Relaxed surfaces of FeCo2Sn2 (Pmma)

Miller indices refer to the conventional cell with roughly a = 5.4 Å, b = 4.1 Å, c = 7.3 Å. A slab's termination, or an adsorbate's site, needn't be the most stable one. Unless it was free, the lattice is the bulk crystal's, which may come from another functional.

A (010) slab (12 Co, 6 Fe and 12 Sn atoms, net moment 26.4 μB), relaxed in RPBE:
30
Lattice="5.2727 0 0 0 7.3493 0 0 0 26.6247" pbc="T T F"
Sn 3.864 0.122 7.002
Co 1.228 0.634 7.549
Co 3.864 2.24 8.922
Sn 1.228 2.73 9.033
Sn 3.865 4.873 8.961
Fe 2.53 0.14 9.449
Fe 5.198 0.14 9.449
Co 2.557 3.674 11.115
Co 5.172 3.674 11.115
Co 3.864 6.163 11.249
Sn 1.228 5.892 11.285
Co 1.228 1.225 11.367
Sn 3.864 1.485 11.492
Fe 2.546 0 13.312
Fe 5.183 0 13.312
Sn 1.228 2.836 13.343
Sn 3.864 4.513 13.282
Sn 1.228 5.865 15.133
Sn 3.864 1.457 15.34
Co 3.864 6.125 15.257
Co 1.228 1.186 15.376
Co 2.536 3.676 15.51
Co 5.193 3.675 15.51
Fe 2.562 7.209 17.176
Fe 5.166 7.209 17.176
Sn 3.864 4.619 17.592
Sn 1.228 2.476 17.664
Co 1.228 5.109 17.703
Co 3.864 6.715 19.076
Sn 1.228 7.228 19.623

A (010) slab with H2O added as an adsorbate (24 Co, 12 Fe, 2 H, 1 O and 24 Sn atoms, net moment 52 μB), relaxed in RPBE with the first 34 atoms held:
63
Lattice="5.2727 7.3493 0 -5.2727 7.3493 0 0 0 26.6247" pbc="T T F"
Sn -1.409 7.471 5.752
Sn 3.864 7.471 5.752
Co -4.045 7.983 6.299
Co 1.228 7.983 6.299
Co -1.408 2.24 7.672
Sn -1.408 4.873 7.711
Co -1.408 9.59 7.672
Sn -1.408 12.223 7.711
Sn 1.228 2.73 7.783
Sn 1.228 10.08 7.783
Fe -0.075 0.14 8.199
Fe -2.743 7.489 8.199
Fe -0.075 7.489 8.199
Fe 2.53 7.489 8.199
Co -0.101 3.674 9.865
Co 2.557 3.674 9.865
Co -0.101 11.023 9.865
Co 2.557 11.023 9.865
Sn -4.045 5.892 10.035
Sn 1.228 5.892 10.035
Co -1.408 6.163 9.999
Co 3.864 6.163 9.999
Co -4.045 8.574 10.117
Co 1.228 8.574 10.117
Sn -1.408 8.834 10.242
Sn 3.864 8.834 10.242
Sn -1.408 4.513 12.032
Sn -1.408 11.862 12.032
Sn 1.228 2.836 12.093
Fe -2.726 7.349 12.062
Fe -0.09 7.35 12.062
Fe 2.546 7.349 12.062
Fe 5.183 7.35 12.062
Sn 1.228 10.186 12.093
Sn -4.05 5.877 13.899
Sn 1.232 5.877 13.898
Co -1.409 6.128 14.001
Co 3.863 6.139 13.999
Co -4.054 8.543 14.13
Co 1.235 8.544 14.131
Sn -1.409 8.815 14.077
Sn 3.863 8.812 14.113
Co 2.525 3.677 14.238
Co -0.07 11.026 14.238
Co -0.079 3.685 14.255
Co 2.534 11.034 14.256
Fe -2.712 7.226 15.914
Fe -0.108 7.225 15.914
Fe 2.587 7.209 15.969
Fe 5.141 7.21 15.969
Sn -1.41 4.633 16.334
Sn -1.41 11.963 16.287
Sn 1.23 2.499 16.406
Sn 1.225 9.849 16.408
Co 1.224 5.136 16.477
Co 1.23 12.487 16.481
Co -1.411 6.731 17.812
Co 3.866 6.604 17.905
Sn -4.019 7.305 18.354
Sn 1.201 7.299 18.353
H 3.082 4.861 19.919
O 3.865 5.439 19.946
H -0.654 12.175 19.892

A (010) slab with NH3 added as an adsorbate (24 Co, 12 Fe, 3 H, 1 N and 24 Sn atoms, net moment 51.8 μB), relaxed in RPBE with the first 34 atoms held:
64
Lattice="5.2727 7.3493 0 -5.2727 7.3493 0 0 0 26.6247" pbc="T T F"
Sn -1.409 7.471 5.752
Sn 3.864 7.471 5.752
Co -4.045 7.983 6.299
Co 1.228 7.983 6.299
Co -1.408 2.24 7.672
Sn -1.408 4.873 7.711
Co -1.408 9.59 7.672
Sn -1.408 12.223 7.711
Sn 1.228 2.73 7.783
Sn 1.228 10.08 7.783
Fe -0.075 0.14 8.199
Fe -2.743 7.489 8.199
Fe -0.075 7.489 8.199
Fe 2.53 7.489 8.199
Co -0.101 3.674 9.865
Co 2.557 3.674 9.865
Co -0.101 11.023 9.865
Co 2.557 11.023 9.865
Sn -4.045 5.892 10.035
Sn 1.228 5.892 10.035
Co -1.408 6.163 9.999
Co 3.864 6.163 9.999
Co -4.045 8.574 10.117
Co 1.228 8.574 10.117
Sn -1.408 8.834 10.242
Sn 3.864 8.834 10.242
Sn -1.408 4.513 12.032
Sn -1.408 11.862 12.032
Sn 1.228 2.836 12.093
Fe -2.726 7.349 12.062
Fe -0.09 7.35 12.062
Fe 2.546 7.349 12.062
Fe 5.183 7.35 12.062
Sn 1.228 10.186 12.093
Sn -4.05 5.874 13.898
Sn 1.233 5.874 13.897
Co -1.408 6.123 14.003
Co 3.864 6.135 14.004
Co -4.055 8.539 14.125
Co 1.238 8.538 14.123
Sn -1.409 8.811 14.08
Sn 3.864 8.807 14.126
Co 2.525 3.673 14.236
Co -0.07 11.023 14.237
Co -0.081 3.682 14.254
Co 2.537 11.031 14.252
Fe -2.713 7.218 15.915
Fe -0.106 7.217 15.914
Fe 2.593 7.196 15.98
Fe 5.13 7.194 15.98
Sn -1.411 4.626 16.335
Sn -1.41 11.952 16.286
Sn 1.226 2.489 16.401
Sn 1.229 9.838 16.399
Co 1.218 5.126 16.471
Co 1.233 12.475 16.471
Co -1.409 6.726 17.813
Co 3.864 6.545 17.948
Sn -4.02 7.304 18.346
Sn 1.203 7.301 18.346
H 3.041 4.9 19.946
N 3.859 5.508 19.857
H -0.588 12.263 19.958
H 3.848 6.151 20.651

A (010) slab (24 Co, 12 Fe and 24 Sn atoms, net moment 52.2 μB), relaxed in RPBE with the first 34 atoms held:
60
Lattice="5.2727 7.3493 0 -5.2727 7.3493 0 0 0 26.6247" pbc="T T F"
Sn -1.409 7.471 5.752
Sn 3.864 7.471 5.752
Co -4.045 7.983 6.299
Co 1.228 7.983 6.299
Co -1.408 2.24 7.672
Sn -1.408 4.873 7.711
Co -1.408 9.59 7.672
Sn -1.408 12.223 7.711
Sn 1.228 2.73 7.783
Sn 1.228 10.08 7.783
Fe -0.075 0.14 8.199
Fe -2.743 7.489 8.199
Fe -0.075 7.489 8.199
Fe 2.53 7.489 8.199
Co -0.101 3.674 9.865
Co 2.557 3.674 9.865
Co -0.101 11.023 9.865
Co 2.557 11.023 9.865
Sn -4.045 5.892 10.035
Sn 1.228 5.892 10.035
Co -1.408 6.163 9.999
Co 3.864 6.163 9.999
Co -4.045 8.574 10.117
Co 1.228 8.574 10.117
Sn -1.408 8.834 10.242
Sn 3.864 8.834 10.242
Sn -1.408 4.513 12.032
Sn -1.408 11.862 12.032
Sn 1.228 2.836 12.093
Fe -2.726 7.349 12.062
Fe -0.09 7.35 12.062
Fe 2.546 7.349 12.062
Fe 5.183 7.35 12.062
Sn 1.228 10.186 12.093
Sn -4.045 5.866 13.883
Sn 1.228 5.866 13.883
Co -1.408 6.123 14.007
Co 3.864 6.122 14.007
Co -4.044 8.538 14.126
Co 1.228 8.538 14.126
Sn -1.408 8.806 14.09
Sn 3.864 8.805 14.09
Co -0.079 3.675 14.256
Co 2.534 3.675 14.257
Co -0.078 11.025 14.257
Co 2.535 11.024 14.256
Fe -2.711 7.21 15.926
Fe -0.106 7.209 15.926
Fe 2.561 7.21 15.925
Fe 5.167 7.21 15.925
Sn -1.408 4.618 16.337
Sn -1.408 11.97 16.337
Sn 1.228 2.475 16.414
Sn 1.228 9.824 16.414
Co 1.227 5.106 16.451
Co 1.229 12.455 16.45
Co -1.409 6.71 17.824
Co 3.864 6.714 17.824
Sn -4.045 7.221 18.372
Sn 1.227 7.221 18.372
